Relaxed structures: Cd0.75Mg0.25Se/In0.125Al0.75Ga0.125As0.0625P0.0625Sb0.875 on GaSb(110)

Each layer is strained to the substrate's lattice, and an alloy is one quasirandom cell.

Bulk In0.125Al0.75Ga0.125As0.0625P0.0625Sb0.875, strained in its (110) plane (12 Al, 1 As, 2 Ga, 2 In, 1 P and 14 Sb atoms), relaxed in r2SCAN+rVV10:
32
Lattice="8.6394 0 0 0 12.218 0 0 0 8.6859" pbc="T T T"
Sb 2.142 4.637 1.022
Sb 6.511 4.557 1.107
Al 4.341 6.116 1.086
Ga 8.63 6.136 1.074
P 2.141 10.735 1.117
Sb 6.473 10.738 1.089
Al 4.157 12.072 1.087
Al 0.132 12.153 1.168
Sb 0.029 7.745 3.145
Ga 2.171 9.301 3.108
Sb 4.385 1.4 3.217
As 8.583 1.392 3.215
Al 6.589 2.902 3.21
In 2.077 2.956 3.238
Sb 4.286 7.68 3.23
Al 6.462 9.192 3.23
Al 8.635 0.064 5.324
Sb 6.421 4.471 5.398
Al 4.321 6.148 5.424
In 0.006 6.176 5.442
Sb 2.135 10.702 5.411
Sb 6.502 10.694 5.422
Al 4.321 12.198 5.441
Sb 2.233 4.555 5.494
Sb 0.024 1.465 7.621
Al 2.161 3.029 7.62
Al 6.479 3 7.635
Sb 4.296 7.701 7.624
Al 6.477 9.213 7.624
Sb 4.294 1.462 7.651
Sb 0.022 7.767 7.717
Al 2.156 9.347 7.781

A superlattice of the two layers (24 Al, 2 As, 24 Cd, 4 Ga, 4 In, 8 Mg, 2 P, 28 Sb and 32 Se atoms), relaxed in r2SCAN:
128
Lattice="8.6394 0 0 0 12.218 0 0 0 34.4238" pbc="T T T"
Cd 0.008 12.163 0.925
Se 6.474 4.421 1.027
Cd 4.32 6.065 0.96
Se 2.176 10.545 1.023
Se 2.171 4.422 1.088
Cd 0.003 6.027 1.059
Se 6.471 10.566 1.089
Cd 4.318 12.177 1.056
Se 0.001 1.33 3.22
Cd 6.475 2.859 3.228
Cd 2.167 8.946 3.204
Cd 6.474 8.919 3.214
Se 4.32 1.316 3.35
Cd 2.165 2.847 3.256
Se 0.006 7.411 3.34
Se 4.315 7.388 3.279
Se 2.158 4.499 5.336
Se 6.478 4.502 5.333
Se 6.424 10.542 5.315
Mg 0.002 5.913 5.413
Mg 4.314 5.915 5.381
Se 2.213 10.49 5.388
Cd 0.013 11.986 5.365
Mg 4.306 11.994 5.394
Cd 2.17 2.867 7.429
Cd 6.465 2.872 7.44
Se 4.257 7.456 7.442
Cd 6.469 8.943 7.433
Se 4.317 1.303 7.454
Se 8.638 1.345 7.496
Se 0.051 7.472 7.453
Mg 2.159 8.965 7.473
Se 2.159 4.399 9.583
Se 6.473 4.405 9.606
Cd 0.001 5.945 9.629
Cd 4.311 5.948 9.632
Se 2.158 10.436 9.595
Se 6.477 10.49 9.586
Cd 4.303 12.018 9.644
Cd 0.012 12.014 9.656
Cd 2.165 2.871 11.733
Cd 6.473 8.953 11.733
Se 4.313 1.311 11.831
Se 8.636 1.342 11.818
Cd 6.464 2.887 11.78
Se 4.319 7.407 11.849
Se 8.633 7.419 11.834
Cd 2.159 8.959 11.809
Se 2.158 4.508 13.812
Se 6.418 10.56 13.83
Se 6.47 4.482 13.91
Mg 4.311 5.918 13.945
Mg 8.637 5.908 13.912
Mg 4.3 11.997 13.889
Se 2.214 10.501 13.984
Cd 0.008 11.979 13.955
Se 0.079 7.557 15.932
Se 4.272 1.287 15.999
Cd 2.165 2.97 15.987
Se 4.245 7.556 16.016
Se 0.038 1.333 16.139
Cd 6.463 2.914 16.104
Cd 6.505 9.073 16.054
Mg 2.137 9.182 16.208
Sb 2.152 4.773 18.056
Ga 0.006 6.266 18.057
Al 4.323 6.268 18.091
Sb 6.478 10.87 18.128
Al 4.151 12.19 18.07
Al 0.136 0.051 18.237
Sb 6.5 4.736 18.171
P 2.132 10.882 18.176
Sb 0.033 7.942 20.096
Sb 4.393 1.572 20.176
As 8.578 1.576 20.231
Sb 4.278 7.862 20.221
Ga 2.177 9.513 20.156
In 2.084 3.131 20.296
Al 6.587 3.092 20.264
Al 6.455 9.376 20.281
Al 8.634 0.245 22.337
Al 4.326 0.162 22.421
Sb 6.42 4.651 22.446
Al 4.32 6.322 22.416
In 0.006 6.353 22.398
Sb 2.137 10.889 22.453
Sb 6.504 10.871 22.474
Sb 2.233 4.732 22.551
Sb 0.024 1.65 24.629
Sb 4.299 1.641 24.642
Sb 4.297 7.875 24.618
Al 2.164 3.209 24.683
Al 6.48 3.181 24.677
Sb 0.025 7.934 24.698
Al 6.479 9.386 24.675
Al 2.158 9.519 24.797
Al 4.161 0.036 26.768
Al 0.136 0.114 26.847
Sb 6.51 4.734 26.832
Sb 2.146 4.805 26.786
Al 4.341 6.294 26.767
Ga 8.633 6.313 26.757
P 2.146 10.915 26.803
Sb 6.477 10.913 26.83
Sb 0.034 7.931 28.828
Ga 2.174 9.492 28.791
Sb 4.382 1.57 28.911
As 8.595 1.571 28.884
Al 6.592 3.062 28.927
Sb 4.286 7.866 28.9
In 2.085 3.147 29.038
Al 6.465 9.375 28.984
Al 8.63 0.251 30.98
Al 4.33 0.155 31.139
Sb 6.425 4.651 31.101
Al 4.336 6.312 31.067
In 8.63 6.363 31.125
Sb 2.134 10.884 31.09
Sb 6.511 10.868 31.2
Sb 2.231 4.751 31.313
Sb 0.003 1.693 33.216
Sb 4.324 1.654 33.324
Al 6.469 3.192 33.344
Sb 4.342 7.815 33.259
Al 2.167 9.331 33.31
Al 2.176 3.174 33.43
Al 6.482 9.361 33.404
Sb 8.632 7.868 33.451
